Relaxed point defects in KSnO2 (P-1)

Each is one defect in a periodic cell, named by the atoms that it adds and removes. Nearby atoms may have rearranged, and its site needn't be the most stable one. Unless it was free, the lattice is the bulk crystal's, which may come from another functional.

Sn in place of one K atom (K15O32Sn17, charge +3), loosely relaxed in r2SCAN:
64
Lattice="-7.9978 6.4806 -0.0231 1.8302 8.0845 -6.4815 -8.6274 -5.0399 -6.5544" pbc="T T T"
O -7.459 5.082 -11.907
K -6.089 2.712 -11.531
Sn -10.67 8.466 -11.42
O -12.272 7.228 -11.157
O -9.196 6.915 -11.018
Sn -7.622 6.044 -10.051
K -10.964 5.126 -9.934
K -3.92 5.205 -9.838
K -14.197 5.737 -9.691
O -8.642 4.769 -8.823
O -5.967 4.189 -8.645
Sn -7.575 2.966 -8.392
O -12.605 3.84 -8.377
O -10.304 10.254 -8.41
O -7.209 10.325 -8.439
O -15.699 3.681 -8.187
K -12.245 8.265 -8.152
Sn -8.731 8.988 -8.156
K -10.782 1.527 -8.103
Sn -14.079 2.443 -7.986
K -5.433 8.246 -7.997
O -4.043 6.001 -7.165
O -10.83 6.14 -7.197
O -5.511 12.488 -7.109
O -9.364 -0.675 -6.949
O -0.742 5.992 -6.911
O -7.31 6.351 -6.895
O -12.437 -0.494 -6.841
O -6.19 -0.423 -6.724
Sn -12.255 4.727 -6.568
Sn -2.519 4.705 -6.556
Sn -5.653 4.84 -6.611
Sn -9.113 5.137 -6.607
Sn -10.933 -1.938 -6.515
Sn -7.019 11.143 -6.53
Sn -3.907 11.344 -6.471
Sn -7.748 -1.814 -6.408
O -7.557 3.651 -6.428
O -10.517 3.643 -6.203
O -8.789 9.758 -6.205
O -14.027 3.387 -6.068
O -2.205 9.958 -6.068
O -4.172 3.494 -6.041
O -5.381 10.022 -5.872
K -9.188 1.52 -5.165
K -2.712 1.394 -4.962
Sn -0.765 6.85 -4.977
K -4.004 7.743 -4.977
Sn -7.266 7.069 -4.876
Sn -6.017 0.391 -4.811
O -4.458 -0.885 -4.699
O -2.29 5.503 -4.657
O 0.756 5.533 -4.666
O -5.844 5.603 -4.731
O -8.918 5.822 -4.683
O -7.756 -1.061 -4.293
K -7.245 3.683 -3.384
K -0.655 3.589 -3.319
K -10.679 4.261 -3.223
K -4.131 4.301 -3.205
O -2.382 2.197 -1.772
O -5.464 2.428 -1.837
K -8.746 6.503 -1.664
Sn -4.049 0.984 -1.52

Sn in place of one K atom (K15O32Sn17, charge -1), loosely relaxed in r2SCAN:
64
Lattice="-7.9978 6.4806 -0.0231 1.8302 8.0845 -6.4815 -8.6274 -5.0399 -6.5544" pbc="T T T"
O -6.77 5.147 -11.698
Sn -10.644 8.313 -11.547
K -5.986 2.683 -11.412
O -12.253 7.082 -11.168
O -9.077 7.003 -11.12
Sn -7.379 6.256 -10.09
K -10.689 5.084 -10.011
K -4.123 5.318 -9.866
K -14.17 5.771 -9.724
O -12.505 3.828 -8.486
O -8.877 4.069 -8.461
O -5.811 3.845 -8.375
O -7.329 10.445 -8.421
O -10.375 10.524 -8.381
Sn -7.45 2.645 -8.158
O -15.601 3.77 -8.25
K -10.708 1.626 -8.131
K -12.101 8.229 -8.129
Sn -8.891 9.148 -8.106
Sn -14.02 2.494 -8.011
K -5.596 8.254 -7.964
O -10.733 6.035 -7.225
O -9.258 -0.588 -7.115
O -4.171 6.057 -7.071
O -5.541 12.535 -7.076
O -12.523 -0.693 -6.93
O -5.947 -0.366 -6.938
O -0.764 6.189 -6.879
O -7.336 6.157 -6.834
Sn -10.814 -2.161 -6.704
Sn -12.215 4.725 -6.606
Sn -9.104 4.894 -6.599
Sn -7.62 -1.642 -6.474
Sn -5.667 4.735 -6.51
Sn -2.555 4.887 -6.495
Sn -3.977 11.236 -6.517
Sn -7.101 11.269 -6.515
O -7.469 3.45 -6.195
O -13.876 3.461 -6.152
O -2.666 9.667 -6.197
O -8.871 9.981 -6.152
O -10.602 3.548 -6.04
O -4.049 3.562 -5.919
O -5.585 10.044 -5.873
K -9.259 1.428 -5.105
Sn -5.821 0.6 -5.013
K -2.609 1.383 -5.03
Sn -7.345 6.948 -4.896
Sn -0.749 7.044 -4.945
K -4.124 7.813 -4.909
O -4.421 -0.86 -4.756
O -8.941 5.667 -4.665
O -7.497 -0.576 -4.608
O -5.867 5.567 -4.639
O -2.313 5.734 -4.606
O 0.72 5.656 -4.639
K -7.369 3.705 -3.388
K -0.693 3.651 -3.316
K -10.775 4.346 -3.217
K -4.137 4.271 -3.161
O -2.714 2.105 -2.435
O -5.705 2.423 -1.951
Sn -4.265 0.955 -1.754
K -8.803 6.663 -1.617

Sn in place of one K atom (K15O32Sn17, charge -3), loosely relaxed in r2SCAN:
64
Lattice="-7.9978 6.4806 -0.0231 1.8302 8.0845 -6.4815 -8.6274 -5.0399 -6.5544" pbc="T T T"
Sn -6.572 3.202 -11.755
Sn -10.967 8.505 -11.569
O -12.325 7.01 -11.179
O -9.323 7.226 -11.221
K -10.674 5.208 -9.896
K -4.14 5.184 -9.901
K -14.147 5.763 -9.729
K -7.502 6.035 -9.64
Sn -7.393 2.731 -8.824
O -7.312 10.228 -8.467
O -12.479 3.876 -8.382
O -8.901 4.092 -8.402
O -10.406 10.386 -8.351
O -15.566 3.933 -8.284
O -5.871 4.032 -8.324
K -10.621 1.83 -8.195
K -12.266 8.27 -8.17
Sn -8.93 8.978 -8.159
K -5.474 8.149 -8.033
Sn -14.094 2.548 -7.861
O -9.403 -0.469 -7.155
O -5.55 12.266 -7.247
O -10.673 6.069 -7.12
O -12.672 -0.531 -6.986
O -4.154 5.977 -7.006
O -5.94 -0.223 -6.924
O -0.772 5.941 -6.911
O -7.335 6.223 -6.824
Sn -12.214 4.819 -6.55
Sn -10.91 -1.775 -6.529
Sn -7.708 -1.531 -6.506
Sn -9.047 4.817 -6.498
Sn -7.097 11.076 -6.547
Sn -3.951 11.224 -6.493
Sn -5.72 4.658 -6.424
Sn -2.559 4.753 -6.446
O -8.842 9.716 -6.201
O -13.943 3.696 -6.107
O -2.164 9.953 -6.061
O -7.479 3.566 -5.972
O -4.125 3.416 -5.91
O -10.646 3.586 -5.925
O -5.44 9.882 -5.919
O -9.216 -2.788 -5.785
K -9.338 1.372 -5.073
Sn -5.914 0.626 -4.986
K -2.624 1.345 -4.975
Sn -0.575 7.019 -4.995
Sn -7.3 6.988 -4.879
K -3.955 7.653 -4.808
O -4.424 -0.754 -4.676
O 0.679 5.366 -4.676
O -7.52 -0.643 -4.646
O -2.339 5.393 -4.569
O -5.841 5.589 -4.58
O -8.925 5.731 -4.577
K -7.276 3.573 -3.339
K -0.703 3.658 -3.316
K -10.793 4.252 -3.193
K -4.153 4.212 -3.128
O -5.498 2.194 -1.826
O -2.422 2.287 -1.799
K -8.646 6.544 -1.807
Sn -3.938 0.923 -1.444

Sn in place of one K atom (K15O32Sn17, charge +2, atomic moments summing to 0.8 μB), loosely relaxed in r2SCAN:
64
Lattice="-7.9978 6.4806 -0.0231 1.8302 8.0845 -6.4815 -8.6274 -5.0399 -6.5544" pbc="T T T"
O -7.452 5.16 -11.943
K -6.09 2.761 -11.495
Sn -10.696 8.472 -11.44
O -12.293 7.223 -11.171
O -9.238 6.947 -11.061
Sn -7.64 6.131 -10.007
K -10.925 5.127 -9.926
K -4.019 5.256 -9.819
K -14.181 5.747 -9.704
O -8.672 4.624 -8.725
O -5.857 3.941 -8.484
O -12.588 3.808 -8.407
O -10.32 10.335 -8.393
O -7.234 10.325 -8.426
Sn -7.566 2.867 -8.313
O -15.688 3.723 -8.219
K -10.789 1.556 -8.124
K -12.204 8.254 -8.114
Sn -8.788 9.022 -8.124
Sn -14.092 2.453 -7.995
K -5.476 8.207 -8.031
O -10.814 6.11 -7.199
O -4.078 6.001 -7.12
O -5.519 12.494 -7.108
O -9.383 -0.641 -7.036
O -12.467 -0.495 -6.865
O -6.088 -0.411 -6.854
O -0.738 6.031 -6.902
O -7.293 6.28 -6.856
Sn -12.259 4.718 -6.587
Sn -5.649 4.773 -6.561
Sn -9.111 5.069 -6.626
Sn -10.92 -1.918 -6.532
Sn -7.733 -1.741 -6.454
Sn -2.521 4.75 -6.523
Sn -7.03 11.158 -6.527
Sn -3.914 11.341 -6.481
O -7.555 3.581 -6.346
O -10.546 3.609 -6.183
O -8.806 9.809 -6.178
O -14.03 3.403 -6.094
O -2.211 9.964 -6.076
O -4.104 3.503 -5.956
O -5.396 10.021 -5.888
K -9.206 1.488 -5.156
K -2.694 1.361 -4.959
Sn -0.74 6.896 -4.969
K -4.03 7.754 -4.959
Sn -5.973 0.449 -4.931
Sn -7.276 7.01 -4.873
O -4.462 -0.892 -4.72
O -5.843 5.558 -4.683
O 0.762 5.552 -4.666
O -8.927 5.767 -4.686
O -2.282 5.575 -4.629
O -7.633 -0.883 -4.527
K -7.262 3.645 -3.391
K -0.661 3.608 -3.328
K -10.713 4.254 -3.242
K -4.108 4.281 -3.184
O -2.396 2.193 -1.784
O -5.484 2.41 -1.841
K -8.738 6.515 -1.659
Sn -4.06 0.978 -1.519

Sn in place of one K atom (K15O32Sn17, charge -2, atomic moments summing to 0.6 μB), loosely relaxed in r2SCAN:
64
Lattice="-7.9978 6.4806 -0.0231 1.8302 8.0845 -6.4815 -8.6274 -5.0399 -6.5544" pbc="T T T"
Sn -6.61 3.225 -11.663
Sn -10.945 8.505 -11.571
O -12.342 7.042 -11.201
O -9.321 7.233 -11.217
K -10.691 5.25 -9.873
K -4.122 5.221 -9.881
K -14.139 5.782 -9.721
K -7.515 6.038 -9.623
Sn -7.396 2.736 -8.771
O -7.315 10.197 -8.47
O -12.488 3.861 -8.383
O -8.921 4.083 -8.407
O -10.399 10.393 -8.371
O -15.576 3.925 -8.296
O -5.845 4.024 -8.313
K -10.63 1.828 -8.119
K -5.465 8.151 -8.059
K -12.262 8.265 -8.134
Sn -8.944 8.967 -8.143
Sn -14.094 2.547 -7.91
O -5.564 12.271 -7.262
O -9.404 -0.496 -7.146
O -10.688 6.051 -7.109
O -12.665 -0.528 -6.986
O -4.138 5.995 -7.009
O -5.943 -0.265 -6.924
O -0.745 5.962 -6.926
O -7.334 6.216 -6.828
Sn -7.074 11.047 -6.57
Sn -10.92 -1.784 -6.525
Sn -7.717 -1.556 -6.508
Sn -12.226 4.79 -6.542
Sn -9.056 4.81 -6.5
Sn -2.553 4.771 -6.482
Sn -3.953 11.239 -6.511
Sn -5.713 4.679 -6.42
O -8.869 9.758 -6.193
O -13.981 3.635 -6.11
O -2.17 9.95 -6.061
O -7.469 3.554 -6.01
O -4.079 3.472 -5.868
O -10.648 3.567 -5.924
O -5.43 9.879 -5.932
O -9.232 -2.831 -5.778
K -9.322 1.361 -5.053
Sn -5.924 0.597 -4.992
K -2.637 1.321 -4.966
Sn -0.624 6.9 -5.001
Sn -7.309 6.99 -4.885
K -3.99 7.73 -4.838
O -4.44 -0.787 -4.672
O 0.7 5.355 -4.698
O -7.525 -0.674 -4.648
O -5.829 5.611 -4.582
O -2.264 5.551 -4.607
O -8.917 5.717 -4.58
K -7.267 3.568 -3.366
K -0.698 3.641 -3.315
K -10.77 4.244 -3.211
K -4.107 4.274 -3.13
O -5.489 2.229 -1.848
O -2.419 2.285 -1.797
K -8.654 6.527 -1.777
Sn -3.953 0.938 -1.466

Sn in place of one K atom (K15O32Sn17, charge -4, atomic moments summing to 0.7 μB), loosely relaxed in r2SCAN:
64
Lattice="-7.9978 6.4806 -0.0231 1.8302 8.0845 -6.4815 -8.6274 -5.0399 -6.5544" pbc="T T T"
Sn -6.526 3.216 -11.736
Sn -11.02 8.511 -11.605
O -12.35 6.992 -11.171
O -9.363 7.252 -11.219
K -10.67 5.215 -9.911
K -4.128 5.212 -9.905
K -14.15 5.747 -9.717
K -7.509 6.045 -9.654
Sn -7.381 2.73 -8.826
O -7.335 10.223 -8.473
O -12.456 3.877 -8.39
O -8.885 4.101 -8.406
O -10.408 10.403 -8.351
O -15.543 3.909 -8.29
O -5.859 4.042 -8.326
K -10.61 1.844 -8.202
K -12.257 8.277 -8.18
Sn -8.951 8.976 -8.155
K -5.498 8.136 -8.051
Sn -14.069 2.538 -7.833
O -5.577 12.249 -7.253
O -9.425 -0.461 -7.176
O -10.635 6.078 -7.116
O -12.738 -0.577 -6.999
O -4.154 5.987 -7
O -5.863 -0.201 -6.921
O -0.77 5.956 -6.901
O -7.323 6.218 -6.822
Sn -12.19 4.832 -6.555
Sn -10.928 -1.796 -6.537
Sn -7.705 -1.513 -6.506
Sn -9.027 4.817 -6.497
Sn -7.116 11.066 -6.542
Sn -3.98 11.196 -6.497
Sn -5.71 4.66 -6.422
Sn -2.553 4.77 -6.438
O -8.866 9.728 -6.196
O -13.899 3.718 -6.101
O -2.264 9.896 -6.074
O -7.464 3.569 -5.966
O -4.111 3.424 -5.91
O -10.619 3.587 -5.929
O -5.481 9.855 -5.928
O -9.197 -2.791 -5.775
K -9.35 1.35 -5.085
Sn -5.87 0.638 -4.973
K -2.605 1.355 -4.954
Sn -0.526 7.032 -4.97
Sn -7.292 6.995 -4.875
K -3.935 7.668 -4.81
O -4.384 -0.753 -4.665
O 0.669 5.333 -4.664
O -7.484 -0.609 -4.604
O -2.345 5.411 -4.56
O -5.833 5.596 -4.574
O -8.907 5.729 -4.563
K -7.289 3.573 -3.342
K -0.714 3.655 -3.292
K -10.777 4.248 -3.19
K -4.157 4.204 -3.124
O -5.547 2.184 -1.855
O -2.477 2.249 -1.864
K -8.65 6.564 -1.776
Sn -3.994 0.901 -1.479

Sn in place of one O atom (K16O31Sn17, charge +2), loosely relaxed in r2SCAN:
64
Lattice="-7.9978 6.4806 -0.0231 1.8302 8.0845 -6.4815 -8.6274 -5.0399 -6.5544" pbc="T T T"
K -6.119 2.805 -11.444
Sn -10.736 8.438 -11.404
O -9.247 7.041 -11.205
O -12.323 7.15 -11.047
K -3.964 4.828 -9.959
K -10.659 5.086 -9.906
K -14.18 5.746 -9.697
K -7.547 5.768 -9.727
O -12.52 3.732 -8.549
O -5.892 3.881 -8.53
O -15.613 3.725 -8.428
O -8.857 3.781 -8.347
O -10.333 10.381 -8.317
O -7.299 10.429 -8.322
K -10.636 1.588 -8.219
Sn -14.074 2.367 -8.23
K -11.996 8.054 -8.215
Sn -7.324 2.431 -8.142
Sn -8.81 9.06 -8.021
K -5.543 8.378 -7.935
O -9.579 -0.618 -7.257
O -10.757 5.717 -7.165
O -4.046 6.063 -7.245
O -7.394 6.092 -7.001
O -12.684 -0.461 -6.859
O -0.772 6.156 -6.854
O -5.598 12.602 -6.909
Sn -5.643 4.922 -6.784
Sn -8.022 -1.813 -6.678
Sn -11.07 -1.903 -6.574
Sn -12.09 4.229 -6.605
Sn -9.059 4.698 -6.566
Sn -2.5 4.855 -6.515
Sn -7.096 11.245 -6.418
Sn -3.991 11.382 -6.379
O -5.758 0.893 -6.289
O -13.719 2.947 -6.285
O -7.234 3.359 -6.168
O -4.19 3.518 -6.065
O -8.871 9.936 -6.101
O -2.322 9.93 -6.128
O -9.435 -3.107 -5.981
O -10.447 3.264 -5.933
O -5.502 10.068 -5.801
K -10.786 7.447 -5.101
K -9.32 1.158 -4.964
Sn -5.674 2.468 -4.999
Sn -7.353 6.935 -5.012
K -4.073 7.858 -4.956
O -4.584 -1.298 -4.877
Sn -0.802 6.994 -4.909
Sn -6.391 -0.416 -4.813
O -5.833 5.563 -4.845
O -8.903 5.587 -4.722
O 0.659 5.621 -4.554
O -2.386 5.669 -4.647
K -0.774 3.571 -3.405
K -10.772 4.255 -3.162
K -7.463 4.092 -2.971
K -4.109 4.49 -3.01
O -2.617 2.324 -1.916
O -5.682 2.532 -1.779
Sn -4.231 1.096 -1.653
K -0.9 0.194 -1.481

Sn in place of one O atom (K16O31Sn17, charge +4), loosely relaxed in r2SCAN:
64
Lattice="-7.9978 6.4806 -0.0231 1.8302 8.0845 -6.4815 -8.6274 -5.0399 -6.5544" pbc="T T T"
K -6.113 2.813 -11.448
Sn -10.743 8.474 -11.415
O -9.237 7.099 -11.178
O -12.311 7.181 -11.134
K -3.954 4.894 -9.96
K -10.68 5.128 -9.923
K -14.123 5.749 -9.8
K -7.545 5.769 -9.711
O -15.613 3.735 -8.631
O -5.916 3.738 -8.638
O -12.557 3.798 -8.444
O -8.897 3.82 -8.257
O -10.367 10.305 -8.286
O -7.314 10.289 -8.308
Sn -14.088 2.43 -8.188
Sn -7.441 2.37 -8.199
K -12.117 8.057 -8.242
K -10.705 1.734 -8.035
Sn -8.848 8.966 -7.976
K -5.552 8.242 -7.853
O -9.38 -0.52 -7.154
O -10.857 5.94 -7.168
O -4.124 5.921 -7.14
O -5.593 12.596 -6.975
Sn -7.85 -1.827 -6.859
O -12.593 -0.398 -6.876
Sn -5.647 4.655 -6.864
O -7.297 5.911 -6.889
O -0.755 6.092 -6.89
O -6.243 -0.472 -6.752
Sn -12.346 4.609 -6.581
Sn -9.266 4.807 -6.566
Sn -10.946 -1.807 -6.547
Sn -2.465 4.799 -6.499
Sn -3.941 11.46 -6.496
Sn -7.072 11.188 -6.447
O -14.183 3.371 -6.262
O -7.083 3.036 -6.198
O -2.34 10.029 -6.225
O -8.856 9.866 -6.058
O -4.131 3.322 -6.01
O -9.266 -2.962 -5.947
O -10.717 3.487 -5.921
O -5.395 10.074 -5.945
Sn -0.755 6.977 -4.957
K -10.574 7.673 -5.017
K -3.958 7.956 -5.032
K -9.389 1.338 -4.948
Sn -7.135 6.609 -4.9
O -4.515 -1.017 -4.702
Sn -6.273 -0.095 -4.692
Sn -5.616 2.718 -4.702
O -5.884 4.832 -4.702
O -8.905 5.598 -4.715
O -2.366 5.698 -4.682
O 0.701 5.602 -4.612
K -0.749 3.711 -3.385
K -10.84 4.238 -3.147
K -7.748 3.995 -2.932
K -3.899 4.673 -2.896
O -5.553 2.697 -2.083
O -2.493 2.391 -1.868
Sn -4.151 1.197 -1.703
K -0.875 0.222 -1.411

Sn in place of one O atom (K16O31Sn17, charge +6), loosely relaxed in r2SCAN:
64
Lattice="-7.9978 6.4806 -0.0231 1.8302 8.0845 -6.4815 -8.6274 -5.0399 -6.5544" pbc="T T T"
Sn -10.802 8.211 -11.698
K -6.172 2.788 -11.309
O -9.219 7.141 -11.324
O -12.381 7.182 -11.209
K -10.612 5.082 -10.029
K -14.167 5.763 -9.799
K -7.621 5.878 -9.672
K -4.519 5.718 -9.373
O -10.18 10.763 -9.121
O -12.498 3.526 -8.569
O -7.311 10.504 -8.392
K -10.654 1.521 -8.287
O -5.905 3.887 -8.312
O -8.998 3.922 -8.246
Sn -8.892 9.259 -8.242
O -15.382 3.656 -8.108
K -12.145 8.26 -8.103
Sn -7.452 2.581 -7.984
K -5.642 8.371 -7.961
O -9.438 -0.583 -7.292
O -12.67 -0.482 -7.105
O -10.717 5.968 -7.104
O -5.557 12.606 -7.106
O -5.871 -0.606 -7.011
Sn -12.162 4.653 -6.991
O -4.115 6.101 -6.946
O -7.292 6.181 -6.882
O -0.842 6.237 -6.75
Sn -10.931 -1.934 -6.677
Sn -7.905 -1.635 -6.58
Sn -4.036 11.313 -6.609
Sn -8.979 4.896 -6.501
Sn -7.101 11.331 -6.509
Sn -5.645 4.736 -6.43
Sn -2.548 5.026 -6.252
O -9.052 10.053 -6.327
O -2.273 10.017 -6.192
O -7.413 3.466 -6.043
O -3.99 3.583 -5.968
O -9.292 -2.968 -5.896
O -10.681 3.371 -5.933
O -5.533 10.091 -5.917
K -9.069 1.286 -5.086
O -13.035 4.348 -5.128
Sn -5.714 0.123 -5.043
K -2.546 1.519 -5.022
K -3.99 7.969 -5.034
Sn -7.296 7.03 -4.939
O -7.502 -0.763 -4.781
Sn -0.709 7.067 -4.794
O -8.933 5.774 -4.693
Sn -12.046 2.7 -4.61
O 0.725 5.633 -4.626
O -5.827 5.669 -4.605
O -2.286 5.779 -4.398
K -0.631 3.645 -3.363
K -7.324 3.767 -3.332
K -4.112 4.168 -3.235
K -10.478 4.818 -2.863
O -2.501 2.237 -1.955
Sn -5.464 7.229 -1.982
O -5.647 2.335 -1.934
Sn -4.14 1.009 -1.635
K -8.711 6.751 -1.348

Sn in place of one O atom (K16O31Sn17, charge -2), loosely relaxed in r2SCAN:
64
Lattice="-7.9978 6.4806 -0.0231 1.8302 8.0845 -6.4815 -8.6274 -5.0399 -6.5544" pbc="T T T"
Sn -10.67 8.395 -11.254
O -9.184 6.948 -11.198
K -6.325 2.572 -11.127
O -12.325 7.147 -11.105
K -10.589 5.147 -9.927
K -7.406 5.739 -9.77
K -14.161 5.89 -9.664
K -4.053 5.603 -9.592
Sn -14.063 2.662 -8.714
O -12.46 4.014 -8.653
O -15.643 3.994 -8.562
O -5.843 3.766 -8.39
O -8.882 3.92 -8.376
O -7.304 10.408 -8.423
O -10.347 10.518 -8.375
K -12.093 8.157 -8.071
K -5.588 8.297 -8.105
Sn -8.891 9.104 -8.131
K -10.85 1.782 -7.983
Sn -7.463 2.508 -8.013
O -10.649 6.011 -7.159
O -9.408 -0.588 -7.14
O -4.156 6.028 -7.053
O -5.575 12.569 -7.064
O -7.281 6.06 -6.977
O -12.582 -0.472 -6.851
O -5.868 -0.284 -6.945
O -0.773 6.173 -6.885
Sn -10.954 -1.885 -6.589
Sn -12.179 4.709 -6.574
Sn -7.826 -1.832 -6.533
Sn -5.639 4.655 -6.53
Sn -2.529 4.848 -6.494
Sn -9.038 4.861 -6.54
Sn -7.078 11.234 -6.526
Sn -3.926 11.425 -6.465
O -8.852 9.972 -6.16
O -7.395 3.401 -6.128
O -2.3 9.955 -6.144
O -9.448 -3.144 -6.023
Sn -13.938 2.62 -5.958
O -4.001 3.509 -5.918
O -10.439 3.551 -5.901
O -5.457 10.087 -5.931
K -3.994 7.932 -5.118
Sn -5.933 0.504 -5.027
K -9.289 1.219 -5.016
Sn -7.214 7.006 -5.013
K -2.606 1.331 -4.946
Sn -0.79 7.001 -4.945
O -4.344 -0.74 -4.686
O -5.859 5.502 -4.718
O 0.66 5.585 -4.651
O -7.536 -0.738 -4.607
O -2.349 5.712 -4.623
O -8.819 5.76 -4.645
K -7.33 3.68 -3.396
K -0.789 3.761 -3.339
K -10.684 4.32 -3.256
K -4.142 4.398 -3.13
O -2.573 2.325 -1.954
O -5.603 2.493 -1.85
Sn -4.156 1.066 -1.617
K -8.63 6.726 -1.561

Sn in place of one O atom (K16O31Sn17, charge -4), loosely relaxed in r2SCAN:
64
Lattice="-7.9978 6.4806 -0.0231 1.8302 8.0845 -6.4815 -8.6274 -5.0399 -6.5544" pbc="T T T"
Sn -10.449 8.393 -11.272
O -9.097 6.843 -11.232
K -6.268 2.584 -11.141
O -12.112 7.207 -10.99
K -10.585 5.159 -9.892
K -7.353 5.825 -9.716
K -14.115 5.848 -9.628
K -4.056 5.818 -9.481
O -7.485 9.931 -9.225
Sn -13.986 2.527 -8.574
O -15.603 3.829 -8.6
O -12.44 3.95 -8.635
O -5.881 3.833 -8.377
O -8.851 3.989 -8.382
O -10.42 10.652 -8.41
Sn -9.025 9.116 -8.246
K -12.096 8.262 -8.135
K -10.821 1.73 -8.015
Sn -7.469 2.552 -8.03
K -5.689 8.429 -7.999
O -9.376 -0.748 -7.229
O -10.633 6.027 -7.17
O -5.627 -0.142 -7.012
O -12.445 -0.528 -6.875
O -7.301 6.11 -6.922
O -4.246 6.062 -6.937
O -5.256 12.724 -6.906
O -1.217 6.485 -6.776
Sn -10.912 -2.01 -6.62
Sn -7.818 -1.974 -6.562
Sn -12.175 4.766 -6.585
Sn -5.68 4.675 -6.472
Sn -9.043 4.895 -6.532
Sn -6.843 11.265 -6.514
Sn -2.553 4.854 -6.45
Sn -3.754 11.452 -6.376
O -9.168 9.823 -6.171
O -7.425 3.427 -6.128
O -2.2 9.901 -6.139
O -9.403 -3.267 -6.038
O -10.441 3.568 -5.959
O -4.101 3.52 -5.898
Sn -13.803 2.691 -5.803
O -5.196 10.153 -5.705
K -9.181 1.208 -5.205
Sn -5.915 0.513 -5.073
K -2.635 1.358 -5.01
K -3.947 7.896 -5.019
Sn -7.227 7.013 -4.949
Sn -0.848 6.951 -4.812
O -7.495 -0.791 -4.741
O -4.323 -0.709 -4.656
O -5.948 5.463 -4.63
O 0.694 5.603 -4.625
O -8.85 5.784 -4.618
O -2.366 5.603 -4.46
K -7.388 3.552 -3.361
K -0.732 3.638 -3.437
K -10.668 4.191 -3.29
K -4.188 4.311 -3.121
O -2.559 2.184 -1.98
O -5.597 2.482 -1.769
Sn -4.202 0.975 -1.621
K -8.664 6.573 -1.559

Sn in place of one O atom (K16O31Sn17, charge +3, atomic moments summing to 0.7 μB), loosely relaxed in r2SCAN:
64
Lattice="-7.9978 6.4806 -0.0231 1.8302 8.0845 -6.4815 -8.6274 -5.0399 -6.5544" pbc="T T T"
K -6.125 2.81 -11.423
Sn -10.747 8.469 -11.385
O -9.238 7.105 -11.149
O -12.313 7.165 -11.061
K -3.958 4.923 -9.987
K -10.673 5.095 -9.914
K -14.166 5.725 -9.745
K -7.546 5.779 -9.722
O -5.933 3.773 -8.668
O -15.651 3.732 -8.512
O -12.535 3.721 -8.486
O -8.89 3.793 -8.26
K -12.104 8.025 -8.259
O -7.296 10.349 -8.309
O -10.317 10.36 -8.347
Sn -14.115 2.412 -8.199
Sn -7.415 2.373 -8.183
K -10.702 1.7 -8.015
Sn -8.826 9.005 -8.007
K -5.506 8.335 -7.941
O -10.824 5.916 -7.188
O -4.117 5.972 -7.218
O -9.387 -0.553 -7.125
O -6.034 -0.519 -6.953
Sn -5.648 4.716 -6.903
O -7.338 5.945 -6.939
O -0.763 6.116 -6.865
O -5.598 12.599 -6.909
O -12.616 -0.407 -6.832
Sn -7.856 -1.861 -6.702
Sn -12.335 4.58 -6.628
Sn -9.243 4.794 -6.571
Sn -10.96 -1.823 -6.517
Sn -2.485 4.812 -6.538
Sn -7.081 11.205 -6.422
Sn -3.961 11.424 -6.403
O -14.12 3.283 -6.27
O -7.052 3.086 -6.202
O -4.114 3.367 -6.175
O -8.864 9.886 -6.082
O -2.302 10.003 -6.142
O -9.352 -3.049 -5.931
O -10.698 3.476 -5.929
O -5.443 10.057 -5.868
Sn -7.166 6.679 -4.951
K -10.598 7.644 -5.047
K -3.998 7.916 -5.011
Sn -6.34 -0.123 -4.907
K -9.378 1.341 -4.934
Sn -0.799 6.967 -4.921
Sn -5.517 2.776 -4.757
O -5.843 5.004 -4.796
O -4.576 -1.062 -4.733
O -8.888 5.582 -4.717
O -2.402 5.66 -4.693
O 0.664 5.6 -4.576
K -0.749 3.669 -3.361
K -10.823 4.302 -3.155
K -7.628 4.037 -2.904
K -3.952 4.647 -2.855
O -2.533 2.415 -1.856
O -5.613 2.641 -1.869
Sn -4.16 1.192 -1.646
K -0.894 0.222 -1.411

Sn in place of one O atom (K16O31Sn17, charge +1, atomic moments summing to 0.6 μB), loosely relaxed in r2SCAN:
64
Lattice="-7.9978 6.4806 -0.0231 1.8302 8.0845 -6.4815 -8.6274 -5.0399 -6.5544" pbc="T T T"
K -6.113 2.829 -11.445
Sn -10.716 8.451 -11.398
O -9.23 7.052 -11.199
O -12.319 7.173 -11.035
K -3.979 4.81 -9.971
K -10.66 5.093 -9.917
K -7.513 5.758 -9.751
K -14.184 5.731 -9.69
O -12.536 3.675 -8.585
O -15.639 3.678 -8.466
O -5.875 3.846 -8.506
O -8.866 3.783 -8.394
Sn -14.112 2.321 -8.252
O -10.332 10.378 -8.323
O -7.281 10.428 -8.321
K -10.652 1.588 -8.235
K -12.026 8.058 -8.186
Sn -7.334 2.418 -8.128
Sn -8.805 9.068 -8.023
K -5.534 8.368 -7.91
O -9.568 -0.598 -7.27
O -10.789 5.704 -7.202
O -4.06 6.036 -7.242
O -7.398 6.083 -7.031
O -12.667 -0.44 -6.854
O -0.766 6.139 -6.86
O -5.592 12.601 -6.886
Sn -5.657 4.891 -6.755
Sn -7.94 -1.752 -6.711
Sn -11.035 -1.888 -6.575
Sn -12.134 4.207 -6.626
Sn -9.087 4.68 -6.599
Sn -2.507 4.842 -6.514
Sn -7.089 11.237 -6.415
Sn -3.966 11.393 -6.364
O -5.812 0.925 -6.254
O -13.728 2.864 -6.3
O -7.292 3.37 -6.187
O -8.869 9.937 -6.099
O -2.306 9.967 -6.105
O -9.383 -3.057 -5.992
O -10.47 3.242 -5.983
O -4.172 3.519 -6.018
O -5.487 10.073 -5.792
Sn -7.404 6.957 -5.065
K -10.838 7.415 -5.124
K -9.259 1.15 -5.019
O -4.558 -1.339 -4.875
Sn -5.701 2.471 -4.906
O -5.845 5.643 -4.859
Sn -0.793 6.992 -4.923
K -4.074 7.856 -4.943
O -8.927 5.579 -4.754
Sn -6.295 -0.334 -4.629
O 0.659 5.612 -4.553
O -2.379 5.677 -4.649
K -0.779 3.568 -3.397
K -10.763 4.229 -3.184
K -7.461 4.162 -2.951
K -4.108 4.488 -3.016
O -2.622 2.326 -1.914
O -5.676 2.54 -1.76
Sn -4.233 1.084 -1.644
K -0.912 0.227 -1.453
